Relaxed structures from a DFT study of these cases:
- HfCl4 adsorbed on a full inhibitor layer of acetylacetone (enol) (bound by Hacac + OH* → C5H7O2* + H2O; 2.5 per nm²) on a disordered RuO2 layer on Ru(0001), with 3.8 OH per nm² (a model of ruthenium's native oxide)
- the reaction O-H* + HfCl4 → O-HfCl3* + HCl at a full inhibitor layer of acetylacetone (enol) (bound by Hacac + OH* → C5H7O2* + H2O; 2.5 per nm²) on a disordered RuO2 layer on Ru(0001), with 3.8 OH per nm² (a model of ruthenium's native oxide)
- the reaction HfCl4 → HfCl3* + Cl* at a full inhibitor layer of acetylacetone (enol) (bound by Hacac + OH* → C5H7O2* + H2O; 2.5 per nm²) on a disordered RuO2 layer on Ru(0001), with 3.8 OH per nm² (a model of ruthenium's native oxide)
- HfCl4 adsorbed on a full inhibitor layer of acetylacetone (enol) (bound by Hacac + OH* → C5H7O2* + H2O; 2.5 per nm²), less one molecule per cell, on a disordered RuO2 layer on Ru(0001), with 3.8 OH per nm² (a model of ruthenium's native oxide)
- the reaction O-H* + HfCl4 → O-HfCl3* + HCl at a full inhibitor layer of acetylacetone (enol) (bound by Hacac + OH* → C5H7O2* + H2O; 2.5 per nm²), less one molecule per cell, on a disordered RuO2 layer on Ru(0001), with 3.8 OH per nm² (a model of ruthenium's native oxide)

They can include metastable forms and reference structures, such as a clean host or a free molecule. Learned potentials proposed many of the starting structures, and made any amorphous part.

A slab (C20Cl3H29HfO39Ru91, net moment 2.1 μB), relaxed in r2SCAN+rVV10 with the first 25 atoms held:
183
Lattice="13.485 0 0 -6.7425 11.6784 0 0 0 27.5" pbc="T T F"
Ru 1.348 0.779 6
Ru 4.045 0.779 6
Ru 6.742 0.779 6
Ru 9.439 0.779 6
Ru 12.136 0.779 6
Ru 0 3.114 6
Ru 2.697 3.114 6
Ru 5.394 3.114 6
Ru 8.091 3.114 6
Ru 10.788 3.114 6
Ru -1.349 5.45 6
Ru 1.348 5.45 6
Ru 4.045 5.45 6
Ru 6.742 5.45 6
Ru 9.439 5.45 6
Ru -2.697 7.786 6
Ru 0 7.786 6
Ru 2.697 7.786 6
Ru 5.394 7.786 6
Ru 8.091 7.786 6
Ru -4.046 10.121 6
Ru -1.349 10.121 6
Ru 1.348 10.121 6
Ru 4.045 10.121 6
Ru 6.742 10.121 6
Ru 5.395 1.559 8.036
Ru 1.342 3.895 8.017
Ru 4.046 3.898 8.037
Ru 6.752 3.883 8.042
Ru 9.438 3.888 8.021
Ru -2.68 6.235 8.036
Ru -0.027 6.244 8.035
Ru 2.729 6.239 8.038
Ru -4.041 8.544 8.021
Ru 1.351 8.572 8.048
Ru 6.741 8.553 8.015
Ru -5.373 10.912 8.027
Ru 5.379 10.921 8.041
Ru 8.097 1.547 8.081
Ru 10.78 1.546 8.075
Ru 0.001 1.551 8.055
Ru 2.689 1.562 8.061
Ru -1.358 3.908 8.058
Ru 5.41 6.214 8.061
Ru 8.082 6.238 8.055
Ru -1.35 8.57 8.063
Ru 4.073 8.589 8.065
Ru -2.707 10.897 8.052
Ru -0.01 10.884 8.079
Ru 2.7 10.892 8.11
Ru 1.348 5.52 10.008
Ru 6.788 10.273 10.029
Ru 6.699 0.746 10.133
Ru 1.322 0.823 10.145
Ru 4.056 0.861 10.123
Ru 5.405 3.081 10.109
Ru 8.135 3.057 10.128
Ru 10.752 3.095 10.064
Ru -0.027 3.186 10.062
Ru 2.64 3.161 10.105
Ru 4.102 5.435 10.135
Ru 6.774 5.37 10.128
Ru 9.44 5.431 10.054
Ru 5.412 7.679 10.14
Ru -2.686 7.77 10.13
Ru -0.014 7.794 10.123
Ru 2.777 7.788 10.098
Ru 8.188 7.783 10.132
Ru -4.063 10.11 10.084
Ru 9.427 0.849 10.21
Ru 12.175 0.856 10.2
Ru -1.302 5.452 10.218
Ru 1.234 10.015 10.197
Ru -1.382 10.099 10.175
Ru 4.229 10.047 10.253
O 2.61 10.777 11.397
O -0.692 4.202 11.76
O 4.03 1.218 12.042
O 8.751 2.416 12.041
O 2.255 3.374 12.038
O 9.493 5.112 11.975
O 1.233 5.996 11.963
O 5.657 7.344 12.042
O 6.65 0.643 12.092
O 1.181 0.998 12.122
O 8.466 7.723 12.119
O 2.975 7.929 12.059
O 5.011 9.903 12.148
O -2.429 10.134 12.058
O 11.965 1.204 12.173
O 6.825 4.886 12.214
Ru 6.783 8.901 12.176
O 4.163 5.194 12.301
Ru 6.388 11.349 12.291
Ru -4.007 11.508 12.27
Ru 6.827 2.591 12.407
Ru 4.128 3.167 12.402
Ru -0.188 7.405 12.676
O -5.528 10.303 12.749
Ru -0.584 10.42 12.731
Ru -2.187 5.403 12.764
Ru -2.91 8.146 12.756
Ru 1.862 9.423 12.796
Ru 0.879 4.41 13.058
Ru 8.206 5.929 13.195
Ru 2.74 6.351 13.198
Ru 5.71 6.041 13.457
O 5.43 2.823 13.624
O -1.234 8.671 13.6
O 10.946 3.661 13.667
O -0.5 5.75 13.742
O -3.379 6.553 13.809
O 0.198 2.945 13.885
O 1.416 7.753 13.931
O 0.805 10.49 13.898
Ru 12.084 2.033 14.073
Ru 9.179 2.795 14.14
O 2.819 0.424 14.281
O 10.375 1.365 14.262
O 8.204 4.379 14.257
O 2.471 4.608 14.306
O 7.128 7.049 14.322
O -3.718 9.32 14.256
O 12.904 0.213 14.436
O 4.208 7.01 14.352
Cl 3.428 9.935 14.642
O 7.674 1.562 14.678
H 7.623 9.793 14.987
H 5.494 0.46 15.118
H 5.933 9.322 15.093
H 2.299 4.822 15.24
O 5.35 4.931 15.207
C 2.922 0.197 15.524
C -3.421 9.413 15.496
C 6.717 9.909 15.578
C 6.312 11.335 15.598
Hf 2.811 7.725 15.703
H -2.041 7.83 15.84
C 7.245 1.386 15.868
C 6.135 0.403 16
O -1.226 2.546 16.027
H -0.188 11.072 16.048
H 1.906 1.979 16.075
H 3.653 2.113 16.107
O 9.571 3.227 16.068
C -3.573 10.644 16.149
H 7.772 5.255 16.209
H -3.717 7.415 16.151
C -2.976 8.21 16.261
C 2.819 1.449 16.358
C 5.644 5.072 16.413
O 2.779 5.871 16.559
H 6.869 9.518 16.58
C 12.887 0.353 16.785
H 6.911 6.69 16.77
H 5.551 0.579 16.902
C -0.888 1.72 16.931
C 6.967 5.599 16.857
Cl 0.838 8.469 16.897
C 7.748 2.013 17.01
C 8.859 2.852 17.054
H -3.435 10.658 17.222
H -2.819 8.443 17.312
H 2.821 1.244 17.428
C 4.68 4.759 17.447
Cl 4.362 8.326 17.435
C 3.373 5.147 17.488
H 6.331 11.476 17.694
H 7.153 5.356 17.902
H 7.267 1.781 17.951
H 9.899 4.288 18.245
C -0.74 2.315 18.303
H -1.122 3.332 18.318
H 1.572 4.411 18.321
C 9.318 3.378 18.385
H 5.084 4.346 18.364
H 0.319 2.325 18.573
C 2.503 4.866 18.668
H 9.951 2.63 18.868
H 12.233 1.702 19.046
H 8.472 3.567 19.044
H 2.229 5.813 19.141
H 2.984 4.215 19.395

A slab (C20Cl4H30HfO39Ru91, net moment 1.5 μB), relaxed in r2SCAN+rVV10 with the first 25 atoms held:
185
Lattice="13.485 0 0 -6.7425 11.6784 0 0 0 27.5" pbc="T T F"
Ru 1.348 0.779 6
Ru 4.045 0.779 6
Ru 6.742 0.779 6
Ru 9.439 0.779 6
Ru 12.136 0.779 6
Ru 0 3.114 6
Ru 2.697 3.114 6
Ru 5.394 3.114 6
Ru 8.091 3.114 6
Ru 10.788 3.114 6
Ru -1.349 5.45 6
Ru 1.348 5.45 6
Ru 4.045 5.45 6
Ru 6.742 5.45 6
Ru 9.439 5.45 6
Ru -2.697 7.786 6
Ru 0 7.786 6
Ru 2.697 7.786 6
Ru 5.394 7.786 6
Ru 8.091 7.786 6
Ru -4.046 10.121 6
Ru -1.349 10.121 6
Ru 1.348 10.121 6
Ru 4.045 10.121 6
Ru 6.742 10.121 6
Ru 5.383 1.56 8.043
Ru 1.341 3.886 8.013
Ru 6.757 3.873 8.047
Ru 9.43 3.871 8.023
Ru -2.672 6.233 8.023
Ru -0.02 6.238 8.022
Ru 2.728 6.23 8.03
Ru 5.392 6.224 8.05
Ru 8.089 6.251 8.032
Ru -1.356 8.556 8.043
Ru 1.35 8.566 8.028
Ru 6.758 8.575 8.034
Ru -0.001 1.521 8.076
Ru 10.78 1.536 8.082
Ru 2.667 1.552 8.052
Ru 8.1 1.551 8.082
Ru -1.364 3.9 8.056
Ru 4.048 3.897 8.058
Ru -4.031 8.565 8.06
Ru 4.073 8.586 8.052
Ru -5.373 10.901 8.067
Ru -2.721 10.899 8.057
Ru 0.008 10.897 8.054
Ru 2.704 10.895 8.098
Ru 5.401 10.919 8.066
Ru 9.445 5.415 10.012
Ru 1.351 5.514 9.994
Ru 6.673 0.744 10.124
Ru 4.028 0.842 10.101
Ru 5.38 3.088 10.116
Ru 8.096 3.053 10.15
Ru 10.74 3.088 10.076
Ru -0.038 3.17 10.059
Ru 2.635 3.153 10.1
Ru 4.085 5.439 10.133
Ru 6.756 5.413 10.067
Ru -2.669 7.721 10.13
Ru 5.406 7.71 10.11
Ru -0.005 7.801 10.097
Ru 2.766 7.768 10.068
Ru 8.214 7.754 10.138
Ru -1.302 10.133 10.078
Ru 1.321 0.918 10.237
Ru 9.424 0.872 10.248
Ru -1.287 5.455 10.198
Ru -3.885 10.041 10.22
Ru 1.252 10.018 10.152
Ru 4.171 10.075 10.188
Ru 6.704 10.149 10.157
Ru 12.131 0.85 10.256
O 2.62 10.76 11.356
O -0.611 4.2 11.737
O 9.507 4.988 11.904
O 1.173 6.009 11.938
O 5.552 10.003 11.861
O 6.513 0.499 12.041
O 3.978 1.094 12.042
O 8.904 1.989 12.013
O 6.719 5.161 12.009
O 2.95 7.844 12.013
O 2.345 3.452 12.062
O 5.436 7.402 12.072
O 8.634 7.545 12.12
O -2.821 9.978 12.06
O 1.324 1.357 12.198
O 4.15 5.154 12.338
Ru 6.921 8.572 12.26
Ru -6.71 11.623 12.285
O 12.044 1.124 12.381
Ru 4.195 3.102 12.415
Ru -4.216 11.486 12.373
Ru 6.978 2.337 12.576
Ru -0.266 7.415 12.632
Ru -0.762 10.257 12.637
Ru -2.153 5.344 12.703
Ru 1.766 9.313 12.716
Ru -2.979 7.994 12.81
O -5.648 10.169 12.964
Ru 0.91 4.444 13.071
Ru 8.204 5.782 13.075
Ru 2.653 6.322 13.192
O 10.947 3.506 13.357
Ru 5.642 6.031 13.439
O 7.977 3.831 13.584
O -1.313 8.635 13.642
O 5.425 2.635 13.651
O -0.525 5.726 13.737
O 0.747 10.479 13.71
O -3.377 6.34 13.818
O 1.302 7.734 13.796
O 0.227 2.962 13.894
Ru 9.35 2.563 14.014
O 7.053 7.196 14.008
Cl 3.77 9.824 13.956
Ru 12.083 2.142 14.195
O 2.723 0.388 14.341
O -3.812 9.138 14.342
O 2.415 4.665 14.393
O 4.126 6.856 14.451
O 7.834 1.389 14.616
O 10.501 1.067 14.814
H 5.657 0.312 15.178
O 5.732 5.001 15.19
H 2.296 4.895 15.338
H 3.938 6.391 15.319
C 3.234 0.166 15.48
C -3.304 9.323 15.499
O 12.95 0.744 15.572
H 4.32 1.98 15.744
C 7.404 1.277 15.826
O -1.446 3.425 15.753
O 9.47 3.388 15.808
H -1.868 7.798 15.848
H 8.267 5.491 15.858
H 0.084 10.938 15.938
C 6.363 0.243 16.004
Hf 4.142 11.194 16.048
C -3.201 10.601 16.061
C 3.508 1.441 16.239
H 2.635 2.088 16.164
H 7.439 7.01 16.192
H -3.521 7.319 16.191
C -2.812 8.142 16.282
C 6.168 5.344 16.352
Cl 5.698 9.414 16.441
C 7.521 5.963 16.499
C 0.194 1.149 16.581
C -0.539 3.508 16.631
O 3.233 5.564 16.623
H -5.583 10.932 16.816
C 7.873 2.014 16.906
C 8.852 3.006 16.857
Cl 2.232 10.101 16.9
H 5.856 0.342 16.958
C 0.328 2.467 16.982
H -1.242 5.483 17.003
H -2.813 10.642 17.07
H 0.518 5.276 17.155
H 3.772 1.275 17.282
H -2.648 8.393 17.329
C 0.838 0.098 17.415
C -0.457 4.817 17.354
C 5.394 5.175 17.502
H 7.837 5.945 17.539
C 3.983 5.211 17.569
H 1.009 2.658 17.8
H 7.451 1.786 17.876
H 9.787 4.626 17.882
H 1.667 0.517 17.981
Cl 11.052 0.708 18.129
C 9.273 3.698 18.117
H 6.836 11.408 18.124
H -0.533 4.672 18.433
H 5.922 5.184 18.447
H 9.964 3.036 18.645
H 8.42 3.886 18.769
H 2.665 4.047 18.758
C 3.319 4.912 18.889
H 2.687 5.755 19.173
H 4.03 4.697 19.684

A slab (C15Cl4H24HfO38Ru91, net moment 4.4 μB), relaxed in r2SCAN+rVV10 with the first 25 atoms held:
173
Lattice="13.485 0 0 -6.7425 11.6784 0 0 0 27.5" pbc="T T F"
Ru 1.348 0.779 6
Ru 4.045 0.779 6
Ru 6.742 0.779 6
Ru 9.439 0.779 6
Ru 12.136 0.779 6
Ru 0 3.114 6
Ru 2.697 3.114 6
Ru 5.394 3.114 6
Ru 8.091 3.114 6
Ru 10.788 3.114 6
Ru -1.349 5.45 6
Ru 1.348 5.45 6
Ru 4.045 5.45 6
Ru 6.742 5.45 6
Ru 9.439 5.45 6
Ru -2.697 7.786 6
Ru 0 7.786 6
Ru 2.697 7.786 6
Ru 5.394 7.786 6
Ru 8.091 7.786 6
Ru -4.046 10.121 6
Ru -1.349 10.121 6
Ru 1.348 10.121 6
Ru 4.045 10.121 6
Ru 6.742 10.121 6
Ru 5.399 1.557 8.036
Ru 1.342 3.898 8.023
Ru 4.04 3.895 8.045
Ru 6.752 3.88 8.042
Ru 9.437 3.883 8.017
Ru -2.676 6.234 8.036
Ru -0.024 6.242 8.037
Ru 2.728 6.236 8.046
Ru -4.04 8.543 8.017
Ru 1.351 8.572 8.04
Ru 6.742 8.554 8.013
Ru -5.373 10.914 8.027
Ru -2.706 10.897 8.048
Ru 5.38 10.923 8.04
Ru 0.003 1.55 8.058
Ru 8.098 1.544 8.083
Ru 10.781 1.545 8.083
Ru 2.687 1.568 8.067
Ru -1.359 3.908 8.06
Ru 5.406 6.211 8.06
Ru 8.081 6.24 8.05
Ru -1.349 8.567 8.06
Ru 4.069 8.589 8.058
Ru -0.012 10.887 8.076
Ru 2.702 10.895 8.105
Ru 9.441 5.422 10.041
Ru 1.35 5.521 10.023
Ru 6.792 10.275 10.029
Ru 4.055 0.864 10.118
Ru 8.115 3.047 10.129
Ru 5.422 3.078 10.106
Ru 10.749 3.1 10.068
Ru -0.029 3.189 10.065
Ru 2.625 3.16 10.136
Ru 4.099 5.434 10.146
Ru 6.773 5.367 10.12
Ru 5.415 7.686 10.124
Ru -2.686 7.771 10.125
Ru -0.007 7.804 10.116
Ru 2.779 7.787 10.095
Ru 8.189 7.783 10.121
Ru -4.063 10.112 10.08
Ru 6.704 0.737 10.154
Ru 1.331 0.821 10.156
Ru 9.427 0.857 10.228
Ru 12.184 0.856 10.209
Ru -1.3 5.444 10.232
Ru 1.239 10.022 10.18
Ru 4.228 10.048 10.243
Ru -1.383 10.087 10.167
O 2.617 10.777 11.373
O -0.629 4.206 11.778
O 4.053 1.218 12.022
O 8.793 2.338 12.033
O 9.508 5.062 11.954
O 1.226 6.027 11.991
O 5.646 7.355 12.011
O -2.426 10.099 12.029
O 6.677 0.556 12.131
O 1.203 0.991 12.138
O 2.249 3.407 12.097
O 8.476 7.701 12.097
O 2.985 7.909 12.051
O 5.028 9.902 12.131
O 11.996 1.197 12.184
O 6.845 4.833 12.182
Ru 6.79 8.888 12.171
Ru 6.407 11.337 12.294
Ru -3.989 11.504 12.27
Ru 6.853 2.513 12.384
Ru 4.119 3.188 12.371
O 4.144 5.228 12.376
Ru -0.21 7.437 12.643
Ru -2.933 8.12 12.746
Ru 1.811 9.37 12.735
Ru -2.178 5.374 12.763
O -5.521 10.296 12.764
Ru -0.623 10.378 12.761
Ru 0.881 4.469 13.132
Ru 8.222 5.893 13.151
Ru 2.702 6.393 13.249
Ru 5.758 5.973 13.443
O 5.427 2.766 13.559
O 10.963 3.618 13.645
O -1.282 8.644 13.62
O -0.524 5.794 13.752
O -3.385 6.519 13.788
O 0.202 2.986 13.934
O 1.324 7.83 13.937
Ru 12.119 2.009 14.082
Ru 9.228 2.77 14.139
O 0.736 10.381 14.105
O 2.965 0.407 14.244
O 8.221 4.347 14.222
O 7.125 7.071 14.24
O -3.745 9.328 14.199
O 10.419 1.326 14.279
O 4.294 6.941 14.4
Cl 3.447 9.869 14.414
O 12.927 0.181 14.501
O 2.338 4.817 14.544
O 7.677 1.612 14.722
H 5.336 0.773 15.038
H 6.48 4.315 15.045
O 5.677 4.862 14.992
H 7.155 9.567 14.952
H 4.199 6.61 15.308
H 1.96 5.172 15.366
C 2.72 0.17 15.473
H 5.513 9.237 15.48
C -3.858 9.362 15.464
Hf 1.366 9.202 15.729
C 6.411 9.82 15.702
C 6.09 11.274 15.659
C 7.048 1.751 15.832
H 1.458 1.807 15.934
C 5.844 0.893 15.995
H 3.158 2.187 16.019
O -1.297 2.514 16.036
H -3.136 7.419 15.967
H 8.604 7.598 15.995
O 9.568 3.277 16.056
C -4.017 10.605 16.105
C 2.425 1.416 16.263
C -3.939 8.096 16.252
H -0.594 11.585 16.351
H 5.164 1.313 16.733
Cl -0.769 8.901 16.673
H 6.772 9.527 16.685
C 12.469 0.265 16.815
Cl 2.351 7.274 16.814
C 7.428 2.614 16.86
C 8.642 3.296 16.932
C 12.23 1.642 16.959
H -4.177 10.594 17.175
H 2.399 1.238 17.338
H -3.902 8.293 17.322
Cl 2.065 10.847 17.294
H 6.768 2.689 17.713
H 5.685 11.351 17.718
H 8.355 5.089 18.005
C 8.927 4.163 18.122
H 9.983 4.418 18.161
C 11.998 2.179 18.338
H -1.269 3.244 18.367
H 10.941 2.032 18.581
H -0.899 1.646 19.083
H 8.609 3.691 19.051

A slab (C15Cl4H24HfO38Ru91, net moment 2.7 μB), relaxed in r2SCAN+rVV10 with the first 25 atoms held:
173
Lattice="13.485 0 0 -6.7425 11.6784 0 0 0 27.5" pbc="T T F"
Ru 1.348 0.779 6
Ru 4.045 0.779 6
Ru 6.742 0.779 6
Ru 9.439 0.779 6
Ru 12.136 0.779 6
Ru 0 3.114 6
Ru 2.697 3.114 6
Ru 5.394 3.114 6
Ru 8.091 3.114 6
Ru 10.788 3.114 6
Ru -1.349 5.45 6
Ru 1.348 5.45 6
Ru 4.045 5.45 6
Ru 6.742 5.45 6
Ru 9.439 5.45 6
Ru -2.697 7.786 6
Ru 0 7.786 6
Ru 2.697 7.786 6
Ru 5.394 7.786 6
Ru 8.091 7.786 6
Ru -4.046 10.121 6
Ru -1.349 10.121 6
Ru 1.348 10.121 6
Ru 4.045 10.121 6
Ru 6.742 10.121 6
Ru 5.396 1.554 8.029
Ru 1.344 3.886 8.03
Ru 6.739 3.889 8.008
Ru 9.438 3.895 8.012
Ru -2.665 6.233 8.045
Ru -0.026 6.243 8.038
Ru 2.729 6.236 8.039
Ru 8.087 6.247 8.05
Ru -4.034 8.543 8.028
Ru 1.356 8.574 8.026
Ru 6.749 8.558 8.022
Ru -5.375 10.912 8.034
Ru 0 1.548 8.06
Ru 8.095 1.535 8.064
Ru 10.785 1.542 8.077
Ru 2.689 1.567 8.069
Ru -1.353 3.911 8.064
Ru 4.037 3.899 8.056
Ru 5.405 6.217 8.054
Ru -1.344 8.582 8.083
Ru 4.077 8.587 8.057
Ru -2.703 10.886 8.06
Ru -0.033 10.894 8.065
Ru 2.709 10.891 8.074
Ru 5.383 10.923 8.054
Ru 9.452 5.439 10.039
Ru 1.355 5.5 10.015
Ru 1.325 0.816 10.147
Ru 4.072 0.839 10.12
Ru 8.119 3.044 10.071
Ru 5.386 3.089 10.076
Ru 10.732 3.102 10.067
Ru -0.027 3.177 10.076
Ru 4.102 5.429 10.14
Ru 6.782 5.361 10.095
Ru 5.426 7.679 10.134
Ru -2.664 7.768 10.145
Ru 0.019 7.808 10.113
Ru 2.797 7.776 10.101
Ru 1.232 10.041 10.119
Ru -4.075 10.114 10.091
Ru 6.789 10.277 10.052
Ru 6.711 0.748 10.156
Ru 12.175 0.85 10.228
Ru 9.43 0.873 10.205
Ru 2.647 3.153 10.152
Ru 8.209 7.782 10.153
Ru 4.226 10.032 10.247
Ru -1.288 5.459 10.307
Ru -1.388 10.091 10.264
O 2.624 10.733 11.332
O 8.944 2.306 11.722
O -0.629 4.127 11.798
O 9.558 5.071 11.944
O 4.103 1.142 12.042
O 1.273 5.886 11.99
O 5.693 7.314 12.022
O 6.836 0.611 12.139
O 1.17 0.952 12.121
O 2.351 3.304 12.137
O 6.867 4.849 12.126
O 8.516 7.696 12.137
O 3.076 7.767 12.071
O -2.354 10.141 12.126
O 11.896 1.182 12.225
Ru 6.79 8.88 12.189
O 4.988 9.86 12.185
Ru 6.357 11.328 12.328
Ru -3.996 11.48 12.297
Ru 7.058 2.558 12.445
Ru 4.238 3.084 12.408
O 4.197 5.14 12.378
Ru 1.8 9.172 12.466
Ru -0.165 7.277 12.561
Ru -2.141 5.338 12.798
Ru -2.835 8.11 12.82
O -5.56 10.296 12.813
Ru -0.498 10.492 12.829
Ru 8.256 5.829 13.15
Ru 0.923 4.354 13.162
Ru 2.744 6.259 13.257
Ru 5.788 5.936 13.45
O 5.566 2.676 13.603
O -1.067 8.614 13.631
O 10.976 3.681 13.791
O -0.466 5.704 13.773
O -3.336 6.478 13.825
O 1.33 7.754 13.823
O 1.185 10.313 13.85
O 0.212 2.874 13.922
O 8.122 4.048 13.984
Ru 12.018 2.047 14.057
O -3.738 9.283 14.21
O 2.807 0.404 14.256
O 7.179 6.947 14.294
O 4.303 6.929 14.406
O 12.727 0.164 14.468
O 10.237 1.507 14.538
O 2.352 4.704 14.579
H 4.805 9.46 14.702
H 5.88 3.905 14.803
Ru 9.344 3.047 14.896
O 5.658 4.829 15.006
Cl -1.126 11.134 15.038
H 6.517 9.327 15.092
H 4.21 6.576 15.305
C 2.406 0.123 15.432
H 1.96 5.112 15.372
C -4.161 9.304 15.408
C 5.564 9.73 15.444
Hf 0.554 8.997 15.468
C 5.626 11.209 15.545
H 1.365 1.938 15.809
O 7.847 2.204 15.903
H -3.679 7.27 15.882
O -1.31 2.484 16.048
C -4.502 10.535 15.994
H 8.114 7.709 16.092
C -4.343 8.061 16.219
C 2.154 1.342 16.275
H 3.051 1.965 16.268
O 9.851 4.209 16.351
H 5.304 9.266 16.393
Cl 1.877 7.215 16.558
C 12.063 0.19 16.725
Cl 1.784 10.503 16.829
C 12.071 1.579 16.937
H 5.49 1.864 16.873
Cl -1.235 8.331 16.872
H -4.841 10.502 17.021
C 7.485 2.535 17.075
H 1.883 1.091 17.299
H -4.166 8.281 17.27
C 9.225 4.268 17.49
C 6.299 1.799 17.603
H 5.091 11.248 17.58
H 6.553 0.74 17.692
C 8.128 3.512 17.861
H -2.735 5.66 18.039
C 11.904 2.091 18.336
H -1.227 3.118 18.402
C 9.805 5.284 18.426
H 9.112 6.122 18.524
H 10.836 2.074 18.581
H 5.971 2.188 18.564
H 7.718 3.702 18.844
H 12.418 1.459 19.06
H 9.946 4.856 19.42

A slab (C15Cl4H24HfO38Ru91, net moment 2.4 μB), relaxed in r2SCAN+rVV10 with the first 25 atoms held:
173
Lattice="13.485 0 0 -6.7425 11.6784 0 0 0 27.5" pbc="T T F"
Ru 1.348 0.779 6
Ru 4.045 0.779 6
Ru 6.742 0.779 6
Ru 9.439 0.779 6
Ru 12.136 0.779 6
Ru 0 3.114 6
Ru 2.697 3.114 6
Ru 5.394 3.114 6
Ru 8.091 3.114 6
Ru 10.788 3.114 6
Ru -1.349 5.45 6
Ru 1.348 5.45 6
Ru 4.045 5.45 6
Ru 6.742 5.45 6
Ru 9.439 5.45 6
Ru -2.697 7.786 6
Ru 0 7.786 6
Ru 2.697 7.786 6
Ru 5.394 7.786 6
Ru 8.091 7.786 6
Ru -4.046 10.121 6
Ru -1.349 10.121 6
Ru 1.348 10.121 6
Ru 4.045 10.121 6
Ru 6.742 10.121 6
Ru 5.391 1.556 8.029
Ru 1.347 3.886 8.03
Ru 6.739 3.893 8.007
Ru 9.443 3.897 8.008
Ru -2.671 6.232 8.041
Ru -0.024 6.244 8.039
Ru 2.731 6.235 8.044
Ru -4.031 8.541 8.026
Ru 1.354 8.57 8.032
Ru 6.748 8.561 8.015
Ru -5.374 10.913 8.033
Ru 0.003 1.546 8.065
Ru 8.1 1.541 8.052
Ru 10.787 1.544 8.077
Ru 2.687 1.565 8.076
Ru -1.35 3.907 8.067
Ru 4.037 3.898 8.054
Ru 5.408 6.21 8.057
Ru 8.084 6.241 8.056
Ru -1.343 8.584 8.084
Ru 4.072 8.587 8.057
Ru -2.696 10.89 8.06
Ru -0.029 10.88 8.069
Ru 2.71 10.89 8.086
Ru 5.386 10.922 8.052
Ru 1.349 5.504 10.015
Ru 6.711 0.745 10.119
Ru 4.066 0.844 10.132
Ru 5.413 3.083 10.081
Ru 8.122 3.051 10.062
Ru 10.741 3.104 10.067
Ru -0.024 3.178 10.079
Ru 4.11 5.425 10.146
Ru 6.782 5.36 10.115
Ru 9.454 5.435 10.051
Ru 5.429 7.683 10.11
Ru -2.669 7.782 10.14
Ru 0.009 7.8 10.125
Ru 2.796 7.774 10.108
Ru 8.199 7.794 10.124
Ru 1.237 10.032 10.141
Ru -4.068 10.112 10.08
Ru 6.793 10.281 10.057
Ru 1.324 0.81 10.163
Ru 12.168 0.842 10.227
Ru 9.426 0.881 10.201
Ru 2.646 3.156 10.158
Ru 4.24 10.028 10.244
Ru -1.293 5.451 10.257
Ru -1.371 10.095 10.284
O 2.647 10.763 11.304
O 8.881 2.352 11.755
O -0.664 4.149 11.787
O 9.546 5.102 11.974
O 1.239 5.909 11.985
O 5.674 7.325 11.983
O 6.793 0.65 12.072
O 1.179 0.939 12.147
O 4.073 1.151 12.061
O 2.329 3.324 12.127
O 3.089 7.765 12.076
O 8.561 7.766 12.096
O 11.887 1.16 12.217
O 6.911 4.837 12.207
Ru 6.79 8.873 12.199
O 4.99 9.862 12.189
O -2.342 10.172 12.152
Ru 6.378 11.318 12.34
Ru -3.99 11.452 12.295
Ru 6.975 2.596 12.362
Ru 4.217 3.092 12.411
O 4.213 5.126 12.405
Ru 1.849 9.193 12.536
Ru -0.142 7.32 12.627
Ru -2.854 8.198 12.733
Ru -2.16 5.395 12.803
O -5.53 10.262 12.849
Ru -0.42 10.534 12.814
Ru 0.88 4.367 13.143
Ru 8.263 5.971 13.152
Ru 2.719 6.268 13.251
Ru 5.776 5.974 13.438
O 5.578 2.752 13.586
O -1.106 8.684 13.662
O 1.268 10.511 13.662
O 11.006 3.731 13.798
O -0.468 5.714 13.784
O -3.372 6.603 13.768
O 1.389 7.692 13.757
O 0.19 2.858 13.88
Ru 12.008 2.037 14.038
O 7.076 7.187 14.167
O 2.771 0.28 14.327
O 8.3 4.516 14.323
O 4.266 6.894 14.439
O 12.617 0.124 14.463
O 10.231 1.571 14.573
O 2.267 4.745 14.609
H 4.404 9.566 14.601
Ru 9.349 3.139 14.856
Cl -1.139 11.513 14.854
H 6.413 4.226 15.013
O 5.708 4.889 15.015
O -3.281 9.17 14.957
H 6.068 9.223 15.031
H 4.249 6.42 15.286
C 2.143 0.056 15.391
H 1.785 5.108 15.366
C 5.162 9.734 15.372
C 5.384 11.193 15.504
H 1.45 2.057 15.668
C -4.384 9.269 15.666
O 7.798 2.281 15.804
Hf -1.302 9.119 15.801
H 8.97 7.151 15.913
C -5.025 10.466 15.864
O -1.237 2.453 16.033
C 1.908 1.259 16.255
H 4.821 9.288 16.304
C 8.686 8.06 16.44
O 9.992 4.037 16.463
Cl -1.476 6.859 16.462
Cl 0.972 9.292 16.477
H 2.888 1.615 16.585
H 7.617 8.058 16.644
H -5.777 10.474 16.643
C 11.85 0.187 16.682
H 5.429 2.006 16.771
C 12.062 1.562 16.913
C 7.463 2.53 17.005
H 1.308 1.025 17.134
H -4.253 8.085 17.389
H 6.412 0.755 17.504
C 6.235 1.833 17.487
H 4.793 11.267 17.526
C 9.326 4.082 17.572
Cl -2.192 10.108 17.788
C 8.159 3.398 17.867
C 12.069 2.051 18.331
H 9.762 6.032 18.269
H -0.932 3.023 18.385
H 5.938 2.168 18.478
H -2.464 4.876 18.598
C 9.94 5 18.581
H 11.033 2.157 18.67
H 7.744 3.547 18.853
H 12.559 1.34 18.996
H 9.518 4.844 19.572
